Relaxed structures: P-1 In4Sn3O12(001) on Pnma SrCaGe(001)

2 cells of In4Sn3O12(001) on 2 of SrCaGe(001), with [110] along [100]; the film is strained by +4.0% and +0.2% in the plane and −2.3% along its normal. The learned potential PET-MAD placed the film on the substrate, for up to three pairs of terminations. DFT then relaxed up to 6 Å on each side of the interface, with the rest of the substrate held and the rest of the film rigid, and the same atoms of each slab alone.

The strained slab of P-1 In4Sn3O12(001) alone (32 In, 96 O and 24 Sn atoms), relaxed in r2SCAN+rVV10:
152
Lattice="0 8.089 0 -9.8453 0 0 0 0 38.4" pbc="T T F"
O -5.263 1.098 7.449
O -0.34 5.143 7.449
In -1.583 3.65 8.058
O -3.672 3.731 8.079
In -6.506 7.694 8.058
O -8.595 7.775 8.078
Sn -5.179 2.47 8.876
O -7.1 3.19 8.91
Sn -0.257 6.515 8.877
O -2.178 7.235 8.91
O -0.815 2.029 9.005
O -5.738 6.074 9.005
In -8.595 1.534 9.349
In -3.672 5.578 9.349
O -6.607 0.751 9.868
O -1.685 4.795 9.868
In -2.008 0.755 10.37
O -4.08 1.363 10.427
O -4.916 3.952 10.4
In -6.93 4.8 10.37
O -9.002 5.407 10.427
O -9.839 7.998 10.401
O -8.808 2.666 11.109
O -3.885 6.711 11.109
Sn -0.516 4.005 11.32
Sn -5.439 8.049 11.32
O -2.02 2.717 11.761
O -6.943 6.761 11.761
In -4.232 2.999 12.081
In -9.155 7.043 12.081
O -1.935 0.16 12.508
O -5.973 1.56 12.484
O -6.858 4.205 12.508
O -1.05 5.605 12.484
Sn -7.813 2.478 12.921
Sn -2.89 6.523 12.921
O -8.825 0.72 13.356
O -9.679 3.347 13.377
O -3.903 4.764 13.356
O -4.756 7.392 13.377
In -1.495 1.918 13.702
In -6.417 5.963 13.702
O -3.746 2.197 13.994
O -8.669 6.242 13.994
In -5.263 0.894 14.703
In -0.341 4.939 14.703
O -7.053 2.182 14.811
O -2.131 6.227 14.811
Sn -3.782 3.941 15.25
Sn -8.705 7.986 15.25
O -0.855 0.744 15.347
O -5.777 4.789 15.347
O -1.775 3.422 15.387
O -6.697 7.467 15.387
O -8.921 3.9 16.315
O -3.998 7.944 16.315
O -4.919 2.534 16.352
O -9.842 6.578 16.352
Sn -6.912 3.383 16.451
Sn -1.989 7.427 16.451
O -8.569 1.094 16.892
O -3.647 5.138 16.892
In -0.511 2.385 16.993
In -5.434 6.429 16.993
O -2.026 1.082 17.708
O -6.949 5.126 17.708
In -4.278 1.358 17.997
In -9.201 5.403 17.997
O -6.795 2.559 18.344
O -1.016 3.97 18.329
O -1.872 6.604 18.344
O -5.939 8.015 18.329
Sn -7.789 0.799 18.775
Sn -2.866 4.844 18.775
O -3.974 3.146 19.139
O -8.897 7.191 19.139
O -9.583 1.777 19.337
O -4.66 5.822 19.337
In -1.387 0.257 19.592
In -6.31 4.302 19.592
O -3.658 0.48 19.88
O -8.581 4.525 19.88
O -6.968 0.484 20.63
Sn -0.253 3.352 20.621
O -2.046 4.528 20.63
Sn -5.176 7.397 20.621
In -3.724 2.386 21.147
In -8.646 6.431 21.147
O -1.633 1.865 21.302
O -5.739 3.315 21.317
O -6.555 5.909 21.302
O -0.816 7.36 21.317
O -4.905 0.807 22.184
O -9.011 2.258 22.199
O -9.828 4.851 22.184
O -4.088 6.302 22.199
In -6.918 1.736 22.353
In -1.996 5.78 22.353
Sn -0.545 0.771 22.876
O -3.679 3.635 22.872
Sn -5.468 4.815 22.876
O -8.602 7.68 22.872
O -6.985 3.643 23.618
O -2.062 7.688 23.618
In -9.252 3.862 23.906
In -4.33 7.907 23.906
O -1.059 2.343 24.169
O -5.981 6.387 24.169
O -6.674 0.975 24.36
O -1.751 5.02 24.36
Sn -2.856 3.322 24.726
Sn -7.779 7.366 24.726
O -9.627 0.146 25.176
O -3.851 1.563 25.155
O -4.705 4.19 25.176
O -8.774 5.607 25.155
In -6.365 2.761 25.501
In -1.443 6.806 25.501
O -8.616 3.033 25.79
O -3.693 7.078 25.79
In -0.297 1.742 26.51
In -5.22 5.787 26.51
O -2.051 3.069 26.622
O -6.974 7.114 26.622
Sn -3.784 0.713 27.016
Sn -8.707 4.758 27.016
O -5.726 1.598 27.118
O -0.803 5.643 27.118
O -1.757 0.254 27.222
O -6.68 4.298 27.222
O -8.852 0.691 28.05
O -3.929 4.736 28.05
O -9.807 3.377 28.187
O -4.884 7.421 28.187
Sn -6.853 0.212 28.327
Sn -1.93 4.256 28.327
O -3.67 1.876 28.667
In -5.369 3.231 28.713
O -8.592 5.921 28.667
In -0.447 7.275 28.713
O -6.877 1.953 29.461
O -1.954 5.998 29.461
In -8.931 2.318 29.797
In -4.009 6.363 29.797
O -0.587 0.807 30.182
Sn -2.498 1.425 30.247
O -2.008 3.32 30.181
O -5.51 4.852 30.182
Sn -7.421 5.469 30.247
O -6.93 7.365 30.181
O -8.441 3.999 30.965
O -3.519 8.044 30.965
